Relaxed surfaces of AlCrB2O6 (R-3)

Miller indices refer to the conventional cell with roughly a = 4.5 Å, c = 14.0 Å. A slab's termination, or an adsorbate's site, needn't be the most stable one. Unless it was free, the lattice is the bulk crystal's, which may come from another functional.

A (10-14) slab (4 Al, 8 B, 4 Cr and 24 O atoms, net moment 12 μB), relaxed in r2SCAN+U:
40
Lattice="4.5249 0 0 0 7.0127 0 0 0 23.7869" pbc="T T F"
O 0.684 1.397 7.188
O 3.665 4.933 7.237
B 0.009 2.343 7.861
O 3.132 2.404 7.857
O 1.305 5.766 7.871
B 4.432 5.785 7.929
Cr 2.179 0.588 8.031
Al 2.313 4.129 8.11
O 0.72 3.259 8.671
O 3.838 6.71 8.811
O 1.531 0.861 9.84
O 2.908 4.357 9.836
B 2.267 1.734 10.621
O 3.638 1.701 10.563
Cr 0.021 3.492 10.565
O 0.88 5.313 10.591
B 2.253 5.286 10.612
Al 4.499 7.002 10.554
O 1.615 2.624 11.433
O 2.971 6.172 11.37
O 0.648 0.296 12.354
O 3.816 3.76 12.417
O 3.149 1.218 13.224
B 4.52 1.186 13.165
Al 2.288 2.93 13.233
B 0.01 4.646 13.175
O 1.382 4.619 13.196
Cr 2.242 6.441 13.221
O 0.731 2.059 13.947
O 3.879 5.575 13.951
O 2.95 3.223 14.975
O 1.543 6.673 15.116
Al 4.474 5.803 15.677
Cr 0.083 2.332 15.756
O 3.655 0.515 15.93
B 2.253 0.577 15.926
B 2.356 4.148 15.858
O 0.957 4.166 15.916
O 3.123 4.999 16.55
O 1.579 1.523 16.599
